Relaxed structures from a DFT study of interstitial F in SiC (P63mc)

They can include metastable forms and reference structures, such as a clean host or a free molecule. Learned potentials proposed many of the starting structures, and made any amorphous part.

A periodic cell (C80FSi80, charge +1), relaxed in HSE06:
161
Lattice="-6.1457 10.6446 0 7.6821 -2.6612 -10.0564 -12.2914 -5.3223 0" pbc="T T T"
Si -0.003 -5.327 -10.053
Si -1.535 -2.663 -10.053
Si -6.151 0.002 -10.053
Si 0.005 0.001 -10.053
Si -4.613 2.662 -10.052
Si -1.537 2.663 -10.054
Si 1.539 2.667 -10.054
Si -3.074 0.001 -10.049
F -10.713 2.307 -9.094
C -6.142 -5.328 -8.177
C -3.077 -5.333 -8.177
C -7.688 -2.655 -8.174
C -4.615 -2.662 -8.175
C -1.536 -2.662 -8.171
C 1.541 -2.66 -8.173
C 4.633 -2.66 -8.172
C -9.235 0.034 -8.168
C -6.155 0.005 -8.169
C -3.075 0.002 -8.168
C 0.002 0.003 -8.171
C 3.079 0 -8.17
C -7.707 2.664 -8.159
C -4.614 2.666 -8.169
C -1.534 2.669 -8.171
C 1.536 2.674 -8.168
C -6.148 5.319 -8.169
C -3.069 5.326 -8.178
C 0.015 5.357 -8.175
C -10.755 2.673 -7.679
Si -3.076 -3.546 -7.554
Si -1.531 4.443 -7.553
Si -3.069 7.098 -7.553
Si -4.61 -6.124 -7.453
Si 0.001 -3.551 -7.549
Si -6.154 -3.542 -7.545
Si -7.691 -0.883 -7.543
Si -4.616 -0.886 -7.548
Si -1.536 -0.884 -7.548
Si 1.537 -0.885 -7.549
Si 4.612 -0.888 -7.538
Si -6.146 1.779 -7.538
Si -3.076 1.779 -7.546
Si 0.001 1.778 -7.548
Si 3.071 1.778 -7.547
Si -7.683 4.437 -7.528
Si -4.608 4.439 -7.542
Si 1.535 4.449 -7.534
Si -9.145 1.744 -7.371
Si -0.074 7.066 -7.386
C -6.152 -3.555 -5.653
C -3.085 -3.559 -5.668
C -9.219 -3.547 -5.658
C -4.62 -0.893 -5.661
C -1.539 -0.888 -5.656
C 1.536 -0.887 -5.656
C -3.075 1.775 -5.659
C 0 1.776 -5.655
C -4.607 4.437 -5.651
C -1.533 4.441 -5.661
C -6.147 7.092 -5.663
C -3.063 7.094 -5.666
C -7.674 -6.218 -5.65
C -10.756 -0.871 -5.644
C -7.687 -0.89 -5.648
C -6.145 1.777 -5.645
C -10.756 4.443 -5.586
C -7.684 4.432 -5.636
C -12.319 1.759 -5.542
C -9.185 1.758 -5.53
Si -1.55 -2.674 -5.067
Si -3.086 -0.004 -5.056
Si 3.082 -0.002 -5.052
Si -1.539 2.67 -5.055
Si 1.539 2.673 -5.051
Si -4.599 7.973 -5.065
Si -6.155 -5.318 -5.002
Si -7.684 -2.664 -5.029
Si -4.616 -2.666 -5.036
Si -12.298 -0.017 -4.989
Si -9.211 -0.02 -4.981
Si -6.149 -0.001 -5.028
Si -0.001 0.001 -5.046
Si -13.846 2.664 -4.99
Si -10.753 2.654 -4.963
Si -7.657 2.667 -4.977
Si -4.606 2.663 -5.029
Si -9.21 5.327 -5.002
Si -6.142 5.323 -5.028
Si -3.07 5.323 -5.034
C -9.199 -5.33 -3.174
C -10.75 -2.64 -3.174
C -3.096 -0.009 -3.179
C -1.539 2.68 -3.177
C -7.709 7.959 -3.198
C -4.585 7.963 -3.195
C -7.684 -2.665 -3.141
C -4.615 -2.667 -3.15
C -12.292 -0.009 -3.116
C -9.217 -0.008 -3.11
C -6.151 -0.002 -3.142
C -0.001 -0.004 -3.123
C -13.836 2.665 -3.118
C -10.755 2.66 -3.1
C -7.67 2.667 -3.107
C -4.607 2.661 -3.141
C -12.294 5.321 -3.125
C -9.217 5.319 -3.125
C -6.142 5.322 -3.14
C -3.068 5.322 -3.146
Si -10.693 -4.4 -2.601
Si -1.599 0.92 -2.602
Si -6.148 8.782 -2.64
Si -7.678 -4.436 -2.507
Si -12.291 -1.779 -2.517
Si -9.213 -1.776 -2.503
Si -6.147 -1.777 -2.514
Si -3.077 -1.78 -2.537
Si -13.829 0.886 -2.503
Si -10.754 0.88 -2.489
Si -7.678 0.886 -2.498
Si -4.617 0.886 -2.517
Si -15.37 3.549 -2.52
Si -12.296 3.549 -2.491
Si -9.213 3.548 -2.49
Si -6.136 3.552 -2.497
Si -3.074 3.553 -2.519
Si -10.755 6.208 -2.506
Si -7.682 6.202 -2.514
Si -4.603 6.204 -2.521
C -6.148 8.789 -0.802
C -10.719 -4.411 -0.726
Si 0 -0.014 -0.685
C -1.57 0.909 -0.721
C -12.29 -1.778 -0.628
C -9.222 -1.781 -0.614
C -6.148 -1.778 -0.623
C -13.829 0.889 -0.617
C -10.754 0.885 -0.608
C -7.678 0.886 -0.613
C -4.601 0.882 -0.621
C -12.295 3.549 -0.608
C -9.216 3.549 -0.607
C -3.065 3.547 -0.624
C -15.372 3.552 -0.628
C -6.136 3.552 -0.611
C -13.838 6.204 -0.614
C -10.757 6.209 -0.619
C -7.682 6.213 -0.619
C -4.604 6.213 -0.623
C -9.217 8.869 -0.641
Si -10.763 -2.665 -0.013
Si -12.294 0 0
Si -6.143 -0.003 -0.001
Si -3.063 -0.011 -0.015
Si -4.602 2.659 0.001
Si -1.527 2.661 -0.015
Si -15.378 5.315 -0.004
Si -3.072 5.323 -0.001
Si -10.757 7.982 -0.006
Si -7.68 7.992 -0.029
Si -4.615 7.992 -0.023

A periodic cell (C80FSi80, charge -1), relaxed in HSE06:
161
Lattice="-6.1457 10.6446 0 7.6821 -2.6612 -10.0564 -12.2914 -5.3223 0" pbc="T T T"
Si -7.68 -2.661 -10.053
Si -1.535 -2.663 -10.054
Si 1.535 -2.662 -10.055
Si -9.217 0.002 -10.052
Si -6.149 -0.002 -10.055
Si -3.075 -0.001 -10.054
Si 0.001 0.001 -10.055
Si 6.145 -0.001 -10.055
Si -4.61 2.665 -10.054
Si -1.535 2.66 -10.055
Si 1.54 2.663 -10.055
Si -3.073 5.324 -10.055
Si -0.001 -5.322 -10.048
C -6.151 -5.321 -8.175
C -3.074 -5.238 -8.231
C -7.682 -2.661 -8.169
C -4.618 -2.651 -8.171
C 1.532 -2.658 -8.17
C 4.591 -2.659 -8.173
C -1.529 -2.646 -8.169
C -9.219 -0.002 -8.172
C -6.141 -0.011 -8.17
C -3.073 0 -8.169
C 0.002 0.005 -8.17
C 3.071 0.001 -8.171
C -10.83 2.619 -8.233
C -7.61 2.619 -8.229
C -4.592 2.663 -8.169
C -1.534 2.657 -8.17
C 1.538 2.661 -8.17
C -6.142 5.326 -8.169
C -3.072 5.323 -8.17
C -0.008 5.307 -8.172
Si -3.074 -3.528 -7.558
Si -6.129 1.765 -7.557
Si -0.02 7.086 -7.56
Si -4.59 -6.222 -7.54
Si -6.147 -3.555 -7.542
Si -0.003 -3.552 -7.541
Si -7.689 -0.884 -7.542
Si -4.613 -0.889 -7.543
Si -1.534 -0.882 -7.542
Si 1.536 -0.885 -7.543
Si 4.612 -0.883 -7.543
Si -9.22 1.799 -7.538
Si -3.069 1.774 -7.542
Si 0.003 1.776 -7.542
Si 3.074 1.775 -7.543
Si -7.705 4.424 -7.538
Si -4.614 4.439 -7.54
Si -1.539 4.431 -7.543
Si 1.541 4.439 -7.542
Si -3.08 7.098 -7.543
F -9.221 3.55 -6.901
C -9.221 -3.547 -5.651
C -3.075 -3.541 -5.657
C -4.612 -0.887 -5.651
C -1.539 -0.885 -5.651
C 1.532 -0.882 -5.652
C -12.299 1.771 -5.659
C -6.14 1.772 -5.656
C -3.073 1.774 -5.652
C -0.003 1.772 -5.651
C -1.534 4.434 -5.652
C -3.074 7.098 -5.652
C -7.696 -6.206 -5.648
C -6.154 -3.543 -5.648
C -10.759 -0.898 -5.648
C -7.682 -0.894 -5.648
C -9.221 1.704 -5.604
C -4.597 4.439 -5.646
C -10.82 4.471 -5.605
C -7.62 4.473 -5.603
C -6.139 7.107 -5.647
Si -6.174 -5.307 -5.003
Si -7.682 -2.66 -5.031
Si -4.611 -2.663 -5.032
Si -1.539 -2.662 -5.033
Si -9.22 -0.03 -5.003
Si -6.148 0.001 -5.032
Si -3.076 -0.001 -5.032
Si -0.004 0 -5.03
Si 3.067 0.002 -5.029
Si -10.761 2.659 -5.022
Si -7.678 2.659 -5.021
Si -4.61 2.663 -5.032
Si -1.538 2.662 -5.033
Si 1.533 2.657 -5.029
Si -9.22 5.328 -5.022
Si -6.117 5.34 -5.002
Si -3.066 5.324 -5.03
Si 0.002 5.324 -5.034
Si -4.607 7.989 -5.032
Si -1.535 7.985 -5.034
C -1.539 2.662 -3.151
C -9.221 -5.321 -3.143
C -10.757 -2.664 -3.143
C -7.683 -2.661 -3.146
C -4.611 -2.662 -3.143
C -12.29 0.001 -3.147
C -9.219 -0.014 -3.123
C -6.148 -0.001 -3.144
C -3.077 -0.001 -3.147
C -0.004 -0.002 -3.146
C -13.826 2.661 -3.147
C -10.76 2.658 -3.132
C -7.678 2.659 -3.132
C -4.609 2.662 -3.144
C -12.304 5.329 -3.122
C -9.219 5.326 -3.132
C -6.131 5.331 -3.12
C -3.069 5.324 -3.143
C -7.684 7.981 -3.147
C -4.607 7.984 -3.149
Si -10.758 -4.437 -2.509
Si -7.686 -4.43 -2.506
Si -12.295 -1.773 -2.52
Si -9.216 -1.78 -2.507
Si -6.147 -1.775 -2.514
Si -3.073 -1.776 -2.515
Si -13.824 0.888 -2.515
Si -10.754 0.883 -2.509
Si -7.683 0.884 -2.509
Si -4.612 0.887 -2.515
Si -1.542 0.889 -2.521
Si -15.363 3.546 -2.519
Si -9.219 3.547 -2.512
Si -3.072 3.549 -2.515
Si -12.294 3.55 -2.508
Si -6.143 3.55 -2.509
Si -10.757 6.21 -2.509
Si -7.679 6.209 -2.509
Si -4.6 6.214 -2.503
Si -6.145 8.865 -2.52
C -10.757 -4.437 -0.623
C -12.3 -1.77 -0.638
C -9.211 -1.773 -0.628
C -6.144 -1.773 -0.623
C -13.827 0.887 -0.625
C -10.755 0.885 -0.617
C -7.681 0.888 -0.619
C -4.612 0.888 -0.624
C -1.546 0.891 -0.639
C -15.363 3.54 -0.637
C -12.292 3.549 -0.617
C -9.219 3.547 -0.62
C -6.144 3.549 -0.618
C -3.074 3.55 -0.625
C -13.823 6.217 -0.628
C -10.752 6.211 -0.619
C -7.681 6.207 -0.62
C -4.603 6.211 -0.617
C -9.217 8.871 -0.623
C -6.146 8.86 -0.638
Si -10.757 -2.646 -0.015
Si -12.295 -0.002 0.001
Si -3.075 0.003 -0.002
Si -0.017 -0.01 -0.018
Si -4.608 2.662 0.001
Si -15.351 5.314 -0.014
Si -7.68 7.981 0

A periodic cell (C80FSi80, charge +1), relaxed in DD-r2SCAN (15.1% exact exchange):
161
Lattice="-6.1389 10.6329 0 7.6736 -2.6582 -10.0476 -12.2778 -5.3164 0" pbc="T T T"
Si -0.004 -5.321 -10.045
Si -1.534 -2.66 -10.044
Si -6.145 0.002 -10.045
Si -3.071 0.001 -10.041
Si 0.004 0.002 -10.044
Si -4.609 2.659 -10.044
Si -1.536 2.661 -10.046
Si 1.537 2.665 -10.046
F -10.701 2.311 -9.092
C -6.136 -5.322 -8.171
C -3.075 -5.327 -8.17
C -7.68 -2.652 -8.168
C -4.61 -2.659 -8.168
C -1.535 -2.658 -8.165
C 1.539 -2.657 -8.167
C 4.628 -2.657 -8.166
C -9.225 0.034 -8.162
C -6.149 0.006 -8.163
C -3.072 0.003 -8.161
C 0.002 0.003 -8.165
C 3.075 0 -8.164
C -7.7 2.661 -8.153
C -4.609 2.663 -8.163
C -1.533 2.666 -8.165
C 1.534 2.671 -8.162
C -6.142 5.314 -8.163
C -3.067 5.32 -8.172
C 0.015 5.352 -8.169
C -10.744 2.672 -7.667
Si -6.148 -3.537 -7.539
Si -3.073 -3.542 -7.547
Si 0.001 -3.547 -7.543
Si -7.683 -0.882 -7.537
Si -4.612 -0.885 -7.541
Si -1.535 -0.883 -7.542
Si 1.535 -0.883 -7.543
Si 4.607 -0.886 -7.532
Si -6.14 1.777 -7.532
Si -3.073 1.777 -7.54
Si 0 1.776 -7.542
Si 3.067 1.776 -7.54
Si -7.675 4.432 -7.523
Si -4.604 4.434 -7.536
Si -1.53 4.438 -7.546
Si 1.533 4.445 -7.528
Si -3.067 7.09 -7.547
Si -4.606 -6.116 -7.447
Si -9.136 1.742 -7.367
Si -0.073 7.059 -7.382
C -3.082 -3.555 -5.664
C -9.21 -3.543 -5.654
C -4.615 -0.892 -5.657
C -1.538 -0.886 -5.652
C 1.534 -0.886 -5.652
C -3.072 1.774 -5.654
C 0 1.775 -5.651
C -1.532 4.436 -5.657
C -6.141 7.085 -5.659
C -3.061 7.086 -5.661
C -7.666 -6.21 -5.645
C -6.146 -3.551 -5.648
C -10.744 -0.871 -5.64
C -7.679 -0.888 -5.644
C -6.139 1.775 -5.64
C -10.744 4.439 -5.582
C -7.677 4.427 -5.632
C -4.603 4.432 -5.647
C -12.305 1.757 -5.54
C -9.176 1.756 -5.528
Si -1.549 -2.67 -5.062
Si -3.083 -0.004 -5.052
Si -1.538 2.667 -5.05
Si -4.595 7.965 -5.06
Si -6.149 -5.311 -4.998
Si -7.676 -2.661 -5.025
Si -4.611 -2.663 -5.032
Si -12.285 -0.017 -4.986
Si -9.201 -0.019 -4.978
Si -6.142 -0.001 -5.024
Si -0.001 0.001 -5.043
Si 3.077 -0.002 -5.047
Si -13.831 2.661 -4.986
Si -10.742 2.652 -4.958
Si -7.65 2.664 -4.974
Si -4.602 2.66 -5.025
Si 1.536 2.67 -5.046
Si -9.2 5.321 -4.999
Si -6.136 5.317 -5.024
Si -3.067 5.317 -5.03
C -9.19 -5.323 -3.172
C -10.739 -2.638 -3.171
C -3.092 -0.008 -3.176
C -1.538 2.677 -3.174
C -7.701 7.951 -3.195
C -4.581 7.955 -3.193
C -7.676 -2.662 -3.139
C -4.61 -2.663 -3.148
C -12.279 -0.008 -3.115
C -9.208 -0.008 -3.109
C -6.144 -0.002 -3.14
C -0.002 -0.004 -3.122
C -13.821 2.662 -3.117
C -10.744 2.657 -3.098
C -7.662 2.664 -3.106
C -4.603 2.658 -3.139
C -12.281 5.316 -3.123
C -9.207 5.313 -3.124
C -6.136 5.317 -3.139
C -3.065 5.316 -3.144
Si -10.683 -4.395 -2.598
Si -1.597 0.918 -2.599
Si -6.142 8.773 -2.636
Si -7.671 -4.431 -2.506
Si -12.278 -1.776 -2.516
Si -9.203 -1.774 -2.502
Si -6.141 -1.775 -2.512
Si -3.074 -1.778 -2.536
Si -13.815 0.885 -2.501
Si -10.743 0.879 -2.488
Si -7.67 0.885 -2.496
Si -4.612 0.885 -2.516
Si -15.353 3.545 -2.519
Si -12.283 3.546 -2.489
Si -9.203 3.545 -2.488
Si -6.13 3.548 -2.496
Si -3.071 3.549 -2.517
Si -10.743 6.202 -2.505
Si -7.674 6.196 -2.513
Si -4.598 6.197 -2.519
C -6.142 8.779 -0.802
C -10.708 -4.406 -0.726
Si 0 -0.015 -0.681
C -1.568 0.908 -0.72
C -12.277 -1.776 -0.629
C -9.213 -1.779 -0.614
C -6.142 -1.776 -0.623
C -13.814 0.888 -0.617
C -10.743 0.884 -0.608
C -7.67 0.885 -0.613
C -4.596 0.881 -0.622
C -15.356 3.548 -0.629
C -12.282 3.545 -0.608
C -9.206 3.546 -0.608
C -6.13 3.548 -0.611
C -3.062 3.543 -0.624
C -13.824 6.197 -0.614
C -10.746 6.202 -0.619
C -7.674 6.206 -0.62
C -4.6 6.206 -0.624
C -9.207 8.859 -0.641
Si -10.752 -2.662 -0.014
Si -12.28 0.001 -0.001
Si -6.136 -0.003 -0.001
Si -3.06 -0.011 -0.015
Si -4.598 2.657 0
Si -1.525 2.658 -0.016
Si -15.362 5.309 -0.005
Si -3.069 5.318 -0.002
Si -10.745 7.973 -0.007
Si -7.672 7.984 -0.03
Si -4.61 7.984 -0.024

A periodic cell (C80FSi80, charge -1), relaxed in DD-r2SCAN (15.1% exact exchange):
161
Lattice="-6.1389 10.6329 0 7.6736 -2.6582 -10.0476 -12.2778 -5.3164 0" pbc="T T T"
Si -0.001 -5.317 -10.038
Si -7.672 -2.659 -10.044
Si -4.608 -2.661 -10.046
Si -1.533 -2.66 -10.045
Si 1.533 -2.659 -10.045
Si -9.207 0.002 -10.042
Si -6.142 -0.002 -10.046
Si -3.071 -0.002 -10.044
Si 0.001 0 -10.045
Si 3.07 0.001 -10.046
Si 6.138 -0.001 -10.045
Si -4.605 2.662 -10.044
Si -1.534 2.657 -10.045
Si 1.538 2.66 -10.045
Si -3.07 5.318 -10.045
C -6.144 -5.315 -8.167
C -3.07 -5.23 -8.225
C -7.674 -2.658 -8.161
C 1.53 -2.656 -8.162
C 4.585 -2.657 -8.166
C -4.613 -2.649 -8.163
C -1.527 -2.643 -8.162
C -9.209 -0.002 -8.165
C -6.134 -0.011 -8.163
C -3.07 0 -8.161
C 0.002 0.005 -8.163
C 3.067 0.001 -8.163
C -10.82 2.615 -8.227
C -7.6 2.615 -8.223
C -4.587 2.66 -8.162
C -1.532 2.654 -8.162
C 1.536 2.658 -8.162
C -6.136 5.319 -8.161
C -3.069 5.317 -8.162
C -0.008 5.301 -8.164
Si -3.071 -3.524 -7.552
Si -6.122 1.763 -7.551
Si -0.021 7.078 -7.553
Si -4.583 -6.216 -7.533
Si -6.141 -3.551 -7.535
Si -0.003 -3.549 -7.533
Si -7.68 -0.883 -7.534
Si -4.609 -0.888 -7.535
Si -1.532 -0.881 -7.535
Si 1.534 -0.885 -7.535
Si 4.607 -0.883 -7.535
Si -9.21 1.799 -7.531
Si -3.065 1.772 -7.535
Si 0.003 1.774 -7.535
Si 3.07 1.773 -7.536
Si -7.698 4.417 -7.531
Si -4.609 4.434 -7.533
Si -1.537 4.425 -7.536
Si 1.54 4.434 -7.535
Si -3.077 7.09 -7.536
F -9.211 3.546 -6.905
C -3.072 -3.537 -5.652
C -12.286 1.769 -5.654
C -6.133 1.77 -5.651
C -7.688 -6.199 -5.643
C -9.211 -3.544 -5.645
C -6.147 -3.539 -5.642
C -10.747 -0.897 -5.642
C -7.674 -0.893 -5.642
C -4.607 -0.886 -5.645
C -1.537 -0.884 -5.645
C 1.53 -0.882 -5.646
C -9.211 1.703 -5.598
C -3.069 1.771 -5.646
C -0.003 1.769 -5.646
C -4.593 4.434 -5.641
C -1.533 4.429 -5.647
C -10.807 4.465 -5.599
C -7.613 4.467 -5.598
C -6.133 7.099 -5.642
C -3.071 7.09 -5.646
Si -6.166 -5.302 -4.999
Si -7.674 -2.657 -5.025
Si -4.606 -2.66 -5.027
Si -1.537 -2.659 -5.028
Si -9.21 -0.028 -4.999
Si -6.142 0.001 -5.027
Si -3.073 -0.001 -5.027
Si -0.004 -0.001 -5.024
Si 3.063 0.002 -5.024
Si -10.75 2.655 -5.015
Si -7.669 2.656 -5.015
Si -4.605 2.66 -5.027
Si -1.536 2.658 -5.028
Si 1.531 2.654 -5.023
Si -9.21 5.323 -5.015
Si -6.112 5.333 -4.998
Si -3.063 5.318 -5.025
Si 0.002 5.318 -5.029
Si -4.603 7.979 -5.027
Si -1.534 7.976 -5.029
C -9.211 -5.315 -3.14
C -10.745 -2.661 -3.14
C -7.675 -2.659 -3.142
C -4.606 -2.659 -3.14
C -12.277 0 -3.144
C -9.209 -0.014 -3.12
C -6.141 -0.001 -3.14
C -3.074 -0.002 -3.144
C -0.004 -0.002 -3.143
C -13.811 2.658 -3.143
C -10.748 2.655 -3.128
C -7.67 2.656 -3.128
C -4.604 2.659 -3.141
C -1.538 2.658 -3.148
C -12.29 5.322 -3.12
C -9.209 5.32 -3.128
C -6.124 5.324 -3.118
C -3.066 5.318 -3.14
C -7.676 7.972 -3.143
C -4.602 7.974 -3.146
Si -10.746 -4.433 -2.507
Si -7.677 -4.425 -2.504
Si -12.281 -1.772 -2.517
Si -9.206 -1.778 -2.504
Si -6.14 -1.773 -2.511
Si -3.07 -1.774 -2.512
Si -13.809 0.886 -2.512
Si -10.742 0.882 -2.505
Si -7.675 0.883 -2.506
Si -4.607 0.886 -2.512
Si -1.54 0.887 -2.518
Si -15.347 3.542 -2.516
Si -12.28 3.546 -2.505
Si -9.209 3.543 -2.509
Si -6.136 3.546 -2.506
Si -3.069 3.545 -2.512
Si -10.746 6.203 -2.505
Si -7.67 6.202 -2.506
Si -4.596 6.206 -2.501
Si -6.139 8.855 -2.517
C -10.745 -4.432 -0.622
C -12.286 -1.768 -0.637
C -9.201 -1.771 -0.628
C -6.138 -1.772 -0.622
C -13.812 0.886 -0.624
C -10.744 0.884 -0.616
C -7.672 0.887 -0.618
C -4.607 0.887 -0.623
C -1.545 0.89 -0.638
C -15.346 3.536 -0.636
C -12.279 3.545 -0.616
C -9.209 3.543 -0.618
C -6.137 3.545 -0.617
C -3.071 3.545 -0.624
C -13.807 6.21 -0.627
C -10.741 6.204 -0.617
C -7.672 6.2 -0.618
C -4.599 6.203 -0.616
C -6.139 8.849 -0.637
C -9.207 8.86 -0.622
Si -10.745 -2.642 -0.014
Si -3.072 0.002 -0.001
Si -0.018 -0.01 -0.017
Si -15.334 5.307 -0.013
Si -7.672 7.972 0.001

A periodic cell (C80FSi80, charge +1), relaxed in r2SCAN:
161
Lattice="-6.1558 10.6621 0 7.6947 -2.6655 -10.0771 -12.3115 -5.3311 0" pbc="T T T"
Si -0.004 -5.336 -10.074
Si -1.538 -2.667 -10.074
Si -6.161 0.002 -10.074
Si -3.079 0.001 -10.07
Si 0.004 0.002 -10.074
Si -4.622 2.667 -10.073
Si -1.54 2.668 -10.075
Si 1.541 2.672 -10.075
F -10.736 2.298 -9.12
C -6.153 -5.335 -8.195
C -3.083 -5.341 -8.195
C -7.701 -2.659 -8.192
C -4.623 -2.666 -8.193
C -1.539 -2.665 -8.189
C 1.543 -2.664 -8.192
C 4.641 -2.664 -8.19
C -9.251 0.035 -8.186
C -6.165 0.006 -8.187
C -3.081 0.003 -8.186
C 0.002 0.004 -8.189
C 3.083 0.001 -8.188
C -7.721 2.669 -8.177
C -4.622 2.671 -8.187
C -1.537 2.674 -8.189
C 1.539 2.679 -8.187
C -6.159 5.328 -8.187
C -3.075 5.335 -8.196
C 0.015 5.367 -8.193
C -10.774 2.682 -7.679
Si -3.082 -3.551 -7.57
Si 0.001 -3.557 -7.565
Si -6.164 -3.546 -7.561
Si -7.704 -0.884 -7.559
Si -4.624 -0.887 -7.564
Si -1.539 -0.885 -7.565
Si 1.539 -0.886 -7.565
Si 4.619 -0.889 -7.554
Si -6.157 1.782 -7.554
Si -3.081 1.782 -7.562
Si 0 1.781 -7.564
Si 3.075 1.781 -7.563
Si -4.616 4.446 -7.558
Si -1.534 4.451 -7.568
Si 1.537 4.457 -7.55
Si -3.075 7.109 -7.569
Si -4.618 -6.131 -7.471
Si -7.696 4.444 -7.545
Si -9.162 1.748 -7.389
Si -0.074 7.08 -7.403
C -7.688 -6.227 -5.662
C -9.235 -3.553 -5.671
C -6.163 -3.561 -5.665
C -3.091 -3.564 -5.681
C -10.774 -0.873 -5.656
C -7.7 -0.891 -5.66
C -4.628 -0.894 -5.673
C -1.542 -0.889 -5.67
C 1.538 -0.888 -5.669
C -6.155 1.78 -5.657
C -3.081 1.778 -5.671
C 0 1.78 -5.668
C -4.616 4.444 -5.663
C -1.536 4.448 -5.673
C -6.158 7.104 -5.676
C -3.069 7.106 -5.678
C -12.34 1.762 -5.555
C -7.698 4.439 -5.649
C -10.774 4.451 -5.599
C -9.201 1.761 -5.544
Si -1.553 -2.677 -5.077
Si -3.091 -0.004 -5.066
Si -0.001 0.002 -5.059
Si 3.085 -0.002 -5.062
Si -1.542 2.674 -5.065
Si 1.541 2.677 -5.06
Si -4.608 7.987 -5.075
Si -6.166 -5.326 -5.013
Si -7.697 -2.668 -5.04
Si -4.624 -2.67 -5.047
Si -12.319 -0.017 -5
Si -9.227 -0.019 -4.993
Si -6.159 -0.001 -5.039
Si -13.87 2.668 -5.001
Si -10.772 2.659 -4.973
Si -7.671 2.671 -4.988
Si -4.614 2.668 -5.039
Si -9.225 5.336 -5.014
Si -6.153 5.332 -5.039
Si -3.076 5.332 -5.045
C -9.215 -5.338 -3.181
C -4.622 -2.67 -3.157
C -10.769 -2.646 -3.181
C -3.101 -0.008 -3.186
C -1.542 2.684 -3.184
C -3.074 5.331 -3.154
C -7.722 7.973 -3.206
C -4.594 7.976 -3.203
C -7.697 -2.669 -3.149
C -12.313 -0.009 -3.124
C -9.233 -0.008 -3.118
C -6.161 -0.002 -3.149
C -0.002 -0.004 -3.133
C -13.859 2.669 -3.126
C -10.774 2.664 -3.107
C -7.683 2.671 -3.115
C -4.615 2.666 -3.149
C -12.315 5.331 -3.133
C -9.233 5.328 -3.134
C -6.153 5.331 -3.148
Si -10.713 -4.408 -2.605
Si -1.601 0.921 -2.606
Si -6.159 8.797 -2.646
Si -7.692 -4.443 -2.513
Si -12.311 -1.781 -2.523
Si -9.229 -1.779 -2.509
Si -6.158 -1.78 -2.52
Si -3.083 -1.783 -2.543
Si -13.853 0.887 -2.508
Si -10.772 0.882 -2.495
Si -7.691 0.888 -2.504
Si -4.625 0.887 -2.523
Si -15.396 3.555 -2.526
Si -12.316 3.555 -2.497
Si -9.229 3.554 -2.496
Si -6.146 3.558 -2.503
Si -3.079 3.559 -2.524
Si -10.773 6.219 -2.512
Si -7.695 6.213 -2.52
Si -4.611 6.214 -2.527
C -6.158 8.802 -0.808
C -10.738 -4.418 -0.727
Si 0 -0.014 -0.683
C -1.572 0.911 -0.722
C -12.311 -1.781 -0.63
C -9.238 -1.783 -0.616
C -6.159 -1.78 -0.625
C -13.852 0.89 -0.619
C -10.773 0.887 -0.61
C -7.691 0.888 -0.615
C -4.609 0.884 -0.623
C -15.398 3.558 -0.631
C -12.316 3.555 -0.61
C -9.232 3.556 -0.61
C -6.147 3.558 -0.613
C -3.07 3.553 -0.626
C -13.862 6.214 -0.616
C -10.775 6.219 -0.621
C -7.695 6.223 -0.622
C -4.612 6.223 -0.626
C -9.233 8.884 -0.643
Si -10.782 -2.669 -0.014
Si -12.314 0.001 0
Si -6.153 -0.003 -0.001
Si -3.068 -0.011 -0.015
Si -4.61 2.664 0.001
Si -1.529 2.665 -0.015
Si -15.404 5.323 -0.004
Si -3.077 5.332 -0.002
Si -10.775 7.995 -0.006
Si -7.693 8.006 -0.03
Si -4.623 8.005 -0.025
